Relaxed structures from a DFT study of the Rh vacancy on Al/Rh-terminated CsCl-type RhAl(211)

They can include metastable forms and reference structures, such as a clean host or a free molecule. Learned potentials proposed many of the starting structures, and made any amorphous part.

A slab (Al32Rh31), relaxed in r2SCAN with the first 24 atoms held:
63
Lattice="8.4246 -5.159 0 8.4246 5.159 0 0 0 24" pbc="T T F"
Rh 6.318 -1.72 6.5
Rh 10.531 -1.72 6.5
Al 2.106 0.86 6.5
Al 6.318 0.86 6.5
Al 10.531 0.86 6.5
Al 14.743 0.86 6.5
Rh 6.318 3.439 6.5
Rh 10.531 3.439 6.5
Al 4.212 -2.579 7.716
Al 8.425 -2.58 7.716
Rh 0 0 7.716
Rh 4.212 0 7.716
Rh 8.425 0 7.716
Rh 12.637 0 7.716
Al 4.212 2.579 7.716
Al 8.425 2.58 7.716
Rh 6.318 -3.439 8.932
Rh 10.531 -3.439 8.932
Al 2.106 -0.86 8.932
Al 6.318 -0.86 8.932
Al 10.531 -0.86 8.932
Al 14.743 -0.86 8.932
Rh 6.318 1.72 8.932
Rh 10.531 1.72 8.932
Al 8.425 -4.331 10.113
Al 4.207 0.823 10.102
Al 8.425 0.827 10.095
Al 12.642 0.823 10.102
Rh 4.21 -1.751 10.151
Rh 8.425 -1.754 10.154
Rh 12.639 -1.751 10.151
Rh 8.424 3.412 10.154
Rh 2.091 -0.031 11.346
Rh 6.318 -0.029 11.344
Rh 10.531 -0.029 11.344
Rh 14.758 -0.032 11.347
Al 6.327 -2.615 11.386
Al 10.523 -2.615 11.386
Al 6.319 2.545 11.374
Al 10.53 2.545 11.374
Rh 4.208 1.663 12.509
Rh 8.424 1.673 12.5
Rh 12.641 1.663 12.509
Rh 8.425 -3.527 12.588
Al 4.215 -0.905 12.56
Al 8.425 -0.881 12.559
Al 12.634 -0.905 12.56
Al 8.425 4.277 12.657
Rh 6.319 -1.846 13.788
Rh 10.53 -1.846 13.788
Rh 6.337 3.343 13.757
Rh 10.513 3.342 13.758
Al 2.095 0.749 13.86
Al 14.754 0.749 13.86
Al 6.303 0.772 13.881
Al 10.546 0.772 13.881
Rh 4.195 -0.068 14.832
Rh 12.654 -0.068 14.832
Rh 8.425 0.017 14.848
Al 8.424 2.561 14.836
Al 8.425 -2.438 14.862
Al 4.218 2.514 14.909
Al 12.632 2.514 14.909

A slab (Al32Rh31), relaxed in r2SCAN with the first 24 atoms held:
63
Lattice="8.4246 -5.159 0 8.4246 5.159 0 0 0 24" pbc="T T F"
Rh 6.318 -1.72 6.5
Rh 10.531 -1.72 6.5
Al 2.106 0.86 6.5
Al 6.318 0.86 6.5
Al 10.531 0.86 6.5
Al 14.743 0.86 6.5
Rh 6.318 3.439 6.5
Rh 10.531 3.439 6.5
Al 4.212 -2.579 7.716
Al 8.425 -2.58 7.716
Rh 0 0 7.716
Rh 4.212 0 7.716
Rh 8.425 0 7.716
Rh 12.637 0 7.716
Al 4.212 2.579 7.716
Al 8.425 2.58 7.716
Rh 6.318 -3.439 8.932
Rh 10.531 -3.439 8.932
Al 2.106 -0.86 8.932
Al 6.318 -0.86 8.932
Al 10.531 -0.86 8.932
Al 14.743 -0.86 8.932
Rh 6.318 1.72 8.932
Rh 10.531 1.72 8.932
Al 8.42 -4.336 10.102
Al 4.217 0.823 10.102
Al 8.427 0.824 10.103
Al 12.634 0.824 10.103
Rh 4.21 -1.754 10.156
Rh 8.438 -1.758 10.161
Rh 12.623 -1.758 10.161
Rh 8.426 3.405 10.156
Rh 2.106 -0.01 11.342
Rh 6.339 -0.041 11.338
Rh 10.531 -0.024 11.338
Rh 14.722 -0.041 11.338
Al 6.318 -2.62 11.38
Al 10.531 -2.589 11.441
Al 6.319 2.539 11.38
Al 10.531 2.554 11.382
Rh 8.427 -3.485 12.516
Rh 4.21 1.674 12.516
Rh 8.428 1.655 12.53
Rh 12.633 1.655 12.53
Al 4.219 -0.903 12.561
Al 8.475 -0.919 12.594
Al 12.586 -0.919 12.594
Al 8.418 4.256 12.561
Rh 6.315 -1.832 13.775
Al 2.106 0.77 13.838
Rh 6.322 3.326 13.775
Rh 10.531 3.331 13.774
Al 10.531 0.731 13.859
Al 6.33 0.756 13.868
Al 14.732 0.756 13.868
Rh 4.197 -0.018 14.831
Rh 8.439 5.141 14.831
Al 8.392 -2.636 14.892
Rh 8.428 -0.084 14.864
Rh 12.633 -0.084 14.864
Al 4.245 2.522 14.892
Al 8.443 2.551 14.9
Al 12.619 2.551 14.9

A slab (Al32Rh31), relaxed in r2SCAN with the first 24 atoms held:
63
Lattice="8.4246 -5.159 0 8.4246 5.159 0 0 0 24" pbc="T T F"
Rh 6.318 -1.72 6.5
Rh 10.531 -1.72 6.5
Al 2.106 0.86 6.5
Al 6.318 0.86 6.5
Al 10.531 0.86 6.5
Al 14.743 0.86 6.5
Rh 6.318 3.439 6.5
Rh 10.531 3.439 6.5
Al 4.212 -2.579 7.716
Al 8.425 -2.58 7.716
Rh 0 0 7.716
Rh 4.212 0 7.716
Rh 8.425 0 7.716
Rh 12.637 0 7.716
Al 4.212 2.579 7.716
Al 8.425 2.58 7.716
Rh 6.318 -3.439 8.932
Rh 10.531 -3.439 8.932
Al 2.106 -0.86 8.932
Al 6.318 -0.86 8.932
Al 10.531 -0.86 8.932
Al 14.743 -0.86 8.932
Rh 6.318 1.72 8.932
Rh 10.531 1.72 8.932
Al 8.424 -4.335 10.106
Rh 8.439 -1.755 10.15
Al 4.208 0.818 10.102
Al 8.427 0.826 10.092
Al 12.64 0.822 10.101
Rh 4.21 -1.751 10.162
Rh 12.624 -1.756 10.155
Rh 8.426 3.409 10.16
Rh 6.343 -0.043 11.337
Rh 10.53 -0.022 11.338
Rh 14.735 -0.05 11.338
Al 6.325 -2.614 11.388
Al 10.527 -2.593 11.449
Rh 2.093 -0.025 11.357
Al 6.314 2.537 11.369
Al 10.531 2.552 11.37
Rh 8.419 -3.517 12.546
Rh 4.214 1.654 12.499
Rh 8.421 1.663 12.509
Rh 12.647 1.656 12.52
Al 4.248 -0.918 12.581
Al 8.456 -0.898 12.567
Al 12.592 -0.919 12.578
Al 8.402 4.269 12.648
Rh 10.51 3.321 13.75
Rh 6.39 -1.866 13.809
Al 2.052 0.741 13.803
Al 10.545 0.742 13.834
Al 14.785 0.745 13.827
Rh 6.295 3.312 13.762
Al 6.282 0.741 13.867
Al 8.819 -2.466 14.808
Al 12.493 -2.546 14.846
Al 8.41 2.561 14.829
Al 4.238 -2.592 14.906
Rh 4.154 -0.078 14.865
Rh 8.436 0.002 14.859
Rh 12.68 -0.002 14.851
Rh 10.67 -3.497 15.975

A slab (Al32Rh31), relaxed in r2SCAN with the first 24 atoms held:
63
Lattice="8.4246 -5.159 0 8.4246 5.159 0 0 0 24" pbc="T T F"
Rh 6.318 -1.72 6.5
Rh 10.531 -1.72 6.5
Al 2.106 0.86 6.5
Al 6.318 0.86 6.5
Al 10.531 0.86 6.5
Al 14.743 0.86 6.5
Rh 6.318 3.439 6.5
Rh 10.531 3.439 6.5
Al 4.212 -2.579 7.716
Al 8.425 -2.58 7.716
Rh 0 0 7.716
Rh 4.212 0 7.716
Rh 8.425 0 7.716
Rh 12.637 0 7.716
Al 4.212 2.579 7.716
Al 8.425 2.58 7.716
Rh 6.318 -3.439 8.932
Rh 10.531 -3.439 8.932
Al 2.106 -0.86 8.932
Al 6.318 -0.86 8.932
Al 10.531 -0.86 8.932
Al 14.743 -0.86 8.932
Rh 6.318 1.72 8.932
Rh 10.531 1.72 8.932
Al 8.432 -4.326 10.117
Rh 4.222 -1.744 10.143
Al 4.205 0.833 10.117
Al 8.418 0.827 10.11
Al 12.643 0.827 10.11
Rh 8.415 3.415 10.143
Rh 8.42 -1.75 10.16
Rh 12.641 -1.75 10.16
Rh 2.106 -0.022 11.327
Al 10.531 2.509 11.273
Al 6.33 -2.621 11.393
Al 10.531 -2.627 11.399
Rh 10.531 -0.051 11.351
Rh 6.304 -0.034 11.352
Rh 14.757 -0.034 11.352
Al 6.307 2.538 11.393
Rh 8.424 1.681 12.504
Rh 12.637 1.681 12.504
Rh 8.439 -3.529 12.598
Al 4.234 -0.879 12.611
Al 8.412 -0.878 12.575
Al 12.649 -0.879 12.575
Rh 4.198 1.63 12.598
Al 8.403 4.28 12.611
Rh 10.53 3.376 13.536
Rh 10.531 -1.873 13.812
Rh 6.263 -1.846 13.788
Rh 6.374 3.313 13.788
Al 6.293 0.749 13.859
Al 14.769 0.749 13.858
Al 10.531 0.771 13.858
Al 2.106 0.705 13.994
Rh 8.405 0.05 14.847
Rh 12.657 0.05 14.847
Al 8.393 -2.409 14.873
Al 12.668 -2.409 14.873
Al 8.571 2.658 14.954
Al 12.491 2.657 14.953
Rh 2.106 -1.195 15.943

A slab (Al32Rh31), relaxed in r2SCAN with the first 24 atoms held:
63
Lattice="8.4246 -5.159 0 8.4246 5.159 0 0 0 24" pbc="T T F"
Rh 6.318 -1.72 6.5
Rh 10.531 -1.72 6.5
Al 2.106 0.86 6.5
Al 6.318 0.86 6.5
Al 10.531 0.86 6.5
Al 14.743 0.86 6.5
Rh 6.318 3.439 6.5
Rh 10.531 3.439 6.5
Al 4.212 -2.579 7.716
Al 8.425 -2.58 7.716
Rh 0 0 7.716
Rh 4.212 0 7.716
Rh 8.425 0 7.716
Rh 12.637 0 7.716
Al 4.212 2.579 7.716
Al 8.425 2.58 7.716
Rh 6.318 -3.439 8.932
Rh 10.531 -3.439 8.932
Al 2.106 -0.86 8.932
Al 6.318 -0.86 8.932
Al 10.531 -0.86 8.932
Al 14.743 -0.86 8.932
Rh 6.318 1.72 8.932
Rh 10.531 1.72 8.932
Al 8.438 -4.342 10.102
Rh 8.42 -1.758 10.138
Rh 12.648 -1.746 10.144
Al 4.205 0.821 10.121
Al 8.413 0.813 10.096
Al 12.635 0.835 10.092
Rh 8.421 3.394 10.133
Rh 4.215 -1.744 10.171
Rh 10.529 0.007 11.31
Rh 14.745 -0.034 11.345
Al 6.331 -2.617 11.394
Al 10.54 -2.629 11.36
Rh 2.12 -0.027 11.386
Rh 6.296 -0.042 11.351
Al 6.311 2.544 11.405
Al 10.53 2.565 11.385
Rh 8.447 -3.569 12.528
Al 8.408 -0.929 12.515
Al 12.666 -0.868 12.549
Rh 8.406 1.642 12.5
Rh 12.627 1.69 12.501
Al 8.43 4.218 12.498
Rh 4.239 1.684 12.552
Al 4.144 -0.823 12.772
Rh 10.548 -1.7 13.627
Rh 6.314 -1.856 13.78
Al 6.282 0.73 13.849
Al 14.754 0.784 13.84
Rh 10.438 3.316 13.829
Al 10.531 0.791 13.874
Rh 6.404 3.367 13.864
Rh 2.177 0.888 14.293
Rh 8.395 -0.155 14.803
Rh 12.667 -0.016 14.839
Al 12.633 2.523 14.841
Al 8.637 -2.692 14.874
Al 12.485 -2.57 14.862
Al 8.386 2.257 14.911
Al 8.697 4.848 15.086

A slab (Al32Rh31), relaxed in r2SCAN with the first 24 atoms held:
63
Lattice="8.4246 -5.159 0 8.4246 5.159 0 0 0 24" pbc="T T F"
Rh 6.318 -1.72 6.5
Rh 10.531 -1.72 6.5
Al 2.106 0.86 6.5
Al 6.318 0.86 6.5
Al 10.531 0.86 6.5
Al 14.743 0.86 6.5
Rh 6.318 3.439 6.5
Rh 10.531 3.439 6.5
Al 4.212 -2.579 7.716
Al 8.425 -2.58 7.716
Rh 0 0 7.716
Rh 4.212 0 7.716
Rh 8.425 0 7.716
Rh 12.637 0 7.716
Al 4.212 2.579 7.716
Al 8.425 2.58 7.716
Rh 6.318 -3.439 8.932
Rh 10.531 -3.439 8.932
Al 2.106 -0.86 8.932
Al 6.318 -0.86 8.932
Al 10.531 -0.86 8.932
Al 14.743 -0.86 8.932
Rh 6.318 1.72 8.932
Rh 10.531 1.72 8.932
Al 8.413 -4.346 10.096
Rh 8.421 -1.765 10.133
Rh 4.224 -1.746 10.143
Al 4.211 0.835 10.092
Al 8.438 0.817 10.103
Al 12.629 0.821 10.121
Rh 8.42 3.401 10.138
Rh 12.64 -1.744 10.171
Rh 2.105 0.007 11.31
Rh 6.321 -0.035 11.345
Al 6.311 -2.615 11.405
Al 10.531 -2.594 11.385
Rh 10.545 -0.028 11.386
Rh 14.721 -0.043 11.351
Al 6.331 2.542 11.394
Al 10.54 2.53 11.36
Rh 8.406 -3.517 12.5
Al 4.241 -0.868 12.549
Al 8.43 -0.941 12.498
Rh 8.447 1.589 12.529
Rh 4.203 1.69 12.501
Al 8.408 4.23 12.515
Rh 12.664 1.684 12.552
Al 12.569 -0.824 12.772
Rh 10.548 3.459 13.627
Rh 10.438 -1.843 13.829
Al 14.707 0.73 13.849
Al 6.329 0.784 13.84
Rh 6.315 3.303 13.779
Rh 6.404 -1.792 13.864
Al 2.107 0.79 13.874
Rh 10.604 0.887 14.295
Rh 4.243 -0.016 14.839
Al 4.209 2.522 14.842
Rh 8.395 5.004 14.803
Al 8.385 -2.902 14.911
Al 8.638 2.467 14.875
Al 12.485 2.589 14.863
Al 8.698 -0.31 15.085
